Relaxed point defects in Tl3BeCl5 (I4/mcm)

Each is one defect in a periodic cell, named by the atoms that it adds and removes. Nearby atoms may have rearranged, and its site needn't be the most stable one. Unless it was free, the lattice is the bulk crystal's, which may come from another functional.

Tl in place of one Cl atom (Be8Cl39Tl25, charge -1, atomic moments summing to 1.2 μB), relaxed in r2SCAN+rVV10:
72
Lattice="-8.3852 -8.3852 0 8.3852 -8.3852 0 0 0 13.3645" pbc="T T T"
Tl -1.248 -13.858 0.017
Tl -2.806 -9.755 0.013
Tl 5.503 -9.629 0.013
Tl -1.393 -5.571 0.037
Cl 4.19 -4.197 0.017
Cl -5.258 -9.635 2.145
Cl 1.257 -13.593 2.155
Cl 2.912 -9.51 2.234
Cl 5.219 -7.145 2.179
Cl 1.166 -5.413 2.215
Cl -1.214 -3.121 2.18
Cl -1.11 -11.279 2.276
Cl -2.955 -7.271 2.282
Tl 8.375 -8.392 3.268
Tl 4.17 -4.185 3.293
Tl 4.181 -12.56 3.38
Be 0.061 -12.513 3.371
Be -4.181 -8.446 3.377
Tl 0.01 -8.353 3.373
Be 4.118 -8.345 3.368
Be -0.007 -4.223 3.364
Cl -1.11 -13.749 4.472
Cl 5.328 -9.53 4.488
Cl -5.414 -7.274 4.485
Cl 1.163 -3.021 4.508
Cl 1.212 -11.42 4.634
Cl -3.094 -9.601 4.634
Cl 3.003 -7.198 4.617
Cl -1.144 -5.358 4.596
Cl 4.192 -12.577 6.617
Tl -1.342 -11.247 6.647
Tl -2.88 -7.042 6.639
Tl 5.575 -7.006 6.648
Tl 1.371 -13.981 6.696
Tl -5.608 -9.762 6.72
Tl 2.862 -9.719 6.7
Cl -0.011 -8.382 6.667
Cl 8.375 -8.382 6.671
Tl 1.332 -5.514 6.702
Cl 4.186 -4.186 6.726
Tl -1.365 -2.801 6.665
Cl 1.147 -11.404 8.73
Cl -3.006 -9.546 8.717
Cl -1.22 -5.357 8.722
Cl -1.155 -13.742 8.833
Cl 5.385 -9.509 8.84
Cl 3.032 -7.201 8.752
Cl -5.349 -7.24 8.88
Cl 1.101 -3.017 8.905
Tl -4.183 -12.582 9.999
Be 0.007 -12.525 9.972
Be -4.121 -8.418 9.983
Tl -0.005 -8.392 9.977
Be 4.164 -8.351 9.976
Be -0.083 -4.256 9.989
Tl -0.021 -16.739 10.064
Tl 4.175 -12.582 10.098
Cl -1.175 -11.326 11.097
Cl 2.969 -9.541 11.095
Cl -2.911 -7.255 11.117
Cl 1.078 -5.472 11.114
Cl 1.207 -13.618 11.171
Cl -5.197 -9.636 11.178
Cl 5.251 -7.148 11.182
Cl -1.285 -3.169 11.197
Tl -0.001 -16.747 13.345
Cl 4.169 -12.576 13.319
Tl 1.352 -11.189 13.344
Tl 2.825 -7.02 13.334
Tl 1.244 -2.869 13.313
Cl -0.001 -8.377 13.358
Tl -5.491 -7.145 13.359

Tl in place of one Cl atom (Be8Cl39Tl25, charge -3, atomic moments summing to 0.4 μB), loosely relaxed in r2SCAN+rVV10:
72
Lattice="-8.3852 -8.3852 0 8.3852 -8.3852 0 0 0 13.3645" pbc="T T T"
Tl -1.045 -13.873 0.016
Cl -0.007 -8.378 0.007
Tl -5.529 -7.388 0.002
Tl 2.843 -7.125 0.003
Tl -1.301 -5.524 0.002
Cl 1.281 -13.518 2.238
Cl -5.187 -9.666 2.238
Cl -1.264 -3.184 2.223
Cl 5.156 -7.107 2.266
Cl -1.125 -11.219 2.365
Cl 2.848 -9.525 2.388
Cl -2.862 -7.265 2.376
Cl 1.121 -5.522 2.369
Tl -0.006 -16.718 3.05
Tl -4.185 -4.187 3.177
Tl 4.182 -4.19 3.175
Be 0.038 -12.471 3.425
Be -4.125 -8.431 3.424
Be 4.104 -8.355 3.439
Be -0.041 -4.255 3.413
Tl -0.003 -8.375 3.488
Cl -1.137 -13.739 4.494
Cl 5.366 -9.525 4.516
Cl -5.38 -7.249 4.496
Cl 1.128 -3.006 4.507
Cl 1.171 -11.42 4.731
Cl -3.063 -9.57 4.719
Cl 3.033 -7.221 4.73
Cl -1.196 -5.318 4.698
Tl 1.36 -14.024 6.68
Cl 4.189 -12.579 6.684
Tl -1.376 -11.308 6.679
Tl -5.642 -9.757 6.684
Tl 2.917 -9.762 6.682
Cl -0.009 -8.386 6.672
Cl 8.379 -8.386 6.677
Tl -2.933 -7.005 6.655
Tl 5.632 -7.004 6.68
Tl 1.361 -5.466 6.652
Cl 4.186 -4.191 6.681
Tl -1.368 -2.748 6.689
Cl 1.175 -11.436 8.641
Cl -3.036 -9.538 8.621
Cl 3.032 -7.2 8.622
Cl -1.169 -5.372 8.623
Cl -1.136 -13.753 8.863
Cl 5.351 -9.522 8.852
Cl -5.368 -7.237 8.858
Cl 1.145 -3.053 8.856
Tl -0.004 -8.384 9.85
Be 0.034 -12.492 9.942
Be -4.104 -8.414 9.925
Be 4.093 -8.338 9.92
Be -0.037 -4.312 9.927
Tl -4.189 -12.579 10.18
Tl 4.181 -12.584 10.167
Tl -0.012 -0.058 10.304
Cl -1.128 -11.225 10.988
Cl 2.833 -9.505 10.968
Cl -2.85 -7.25 10.986
Cl 1.119 -5.555 11.001
Cl 1.265 -13.552 11.133
Cl -5.158 -9.669 11.092
Cl 5.159 -7.103 11.097
Cl -1.285 -3.249 11.093
Tl -0.022 -16.739 13.338
Tl 5.475 -9.373 13.341
Tl 1.031 -2.861 13.327
Tl 1.311 -11.215 13.356
Tl -2.85 -9.643 13.358
Cl -4.19 -4.191 13.362
Cl 4.191 -4.195 13.361

Tl in place of one Cl atom (Be8Cl39Tl25, charge -5, atomic moments summing to 0.4 μB), loosely relaxed in r2SCAN+rVV10:
72
Lattice="-8.3852 -8.3852 0 8.3852 -8.3852 0 0 0 13.3645" pbc="T T T"
Cl -0.009 -8.375 0.029
Tl -5.614 -7.468 0.008
Tl 2.968 -7.297 0.002
Tl -1.132 -5.324 0.004
Cl 1.273 -13.545 2.401
Cl -1.129 -11.209 2.394
Cl -5.174 -9.675 2.366
Cl 2.862 -9.56 2.41
Cl -2.867 -7.254 2.417
Cl 5.162 -7.119 2.382
Cl 1.144 -5.488 2.395
Cl -1.278 -3.167 2.399
Tl -0.015 -16.743 3.024
Tl -4.185 -12.572 3.106
Tl -4.196 -4.199 3.102
Tl 0.001 -8.365 3.386
Be 0.009 -12.453 3.483
Be -4.105 -8.417 3.481
Be 4.086 -8.386 3.482
Be -0.014 -4.259 3.48
Cl -1.199 -13.67 4.574
Cl 5.301 -9.566 4.601
Cl -5.34 -7.237 4.58
Cl 1.173 -3.048 4.595
Cl -1.147 -5.375 4.74
Cl 1.136 -11.369 4.77
Cl -3.012 -9.545 4.761
Cl 2.982 -7.26 4.752
Tl -2.897 -6.998 6.642
Tl 1.373 -5.497 6.644
Tl 1.323 -14.022 6.674
Cl 4.188 -12.572 6.682
Tl -1.384 -11.278 6.689
Tl 2.878 -9.763 6.694
Tl -5.643 -9.727 6.702
Cl -0.008 -8.387 6.668
Cl 8.378 -8.381 6.675
Tl 5.633 -7.034 6.672
Cl 4.188 -4.191 6.678
Tl -1.33 -2.743 6.703
Cl 1.133 -11.383 8.601
Cl -2.977 -9.494 8.588
Cl 2.984 -7.219 8.594
Cl -1.13 -5.428 8.58
Cl -1.184 -13.709 8.778
Cl 5.303 -9.532 8.775
Cl -5.296 -7.188 8.768
Cl 1.217 -3.135 8.781
Be 0.003 -12.483 9.877
Be -4.079 -8.381 9.872
Tl -0.017 -8.39 9.916
Be 4.071 -8.352 9.875
Be -0.011 -4.333 9.868
Tl 4.187 -12.574 10.238
Tl 4.178 -4.205 10.251
Tl 0.003 -0.032 10.316
Cl 2.833 -9.514 10.94
Cl -1.277 -3.215 10.92
Cl 1.277 -13.56 10.962
Cl -1.151 -11.244 10.954
Cl -5.159 -9.659 10.955
Cl -2.856 -7.219 10.958
Cl 5.147 -7.104 10.992
Cl 1.112 -5.568 10.982
Tl 5.61 -9.322 13.33
Tl 0.951 -2.766 13.337
Tl -0.972 -13.955 13.363
Cl 4.186 -12.574 13.362
Tl 1.115 -11.397 13.355
Tl -2.985 -9.474 13.359
Tl 8.347 -8.387 13.355
Cl 4.193 -4.201 13.363
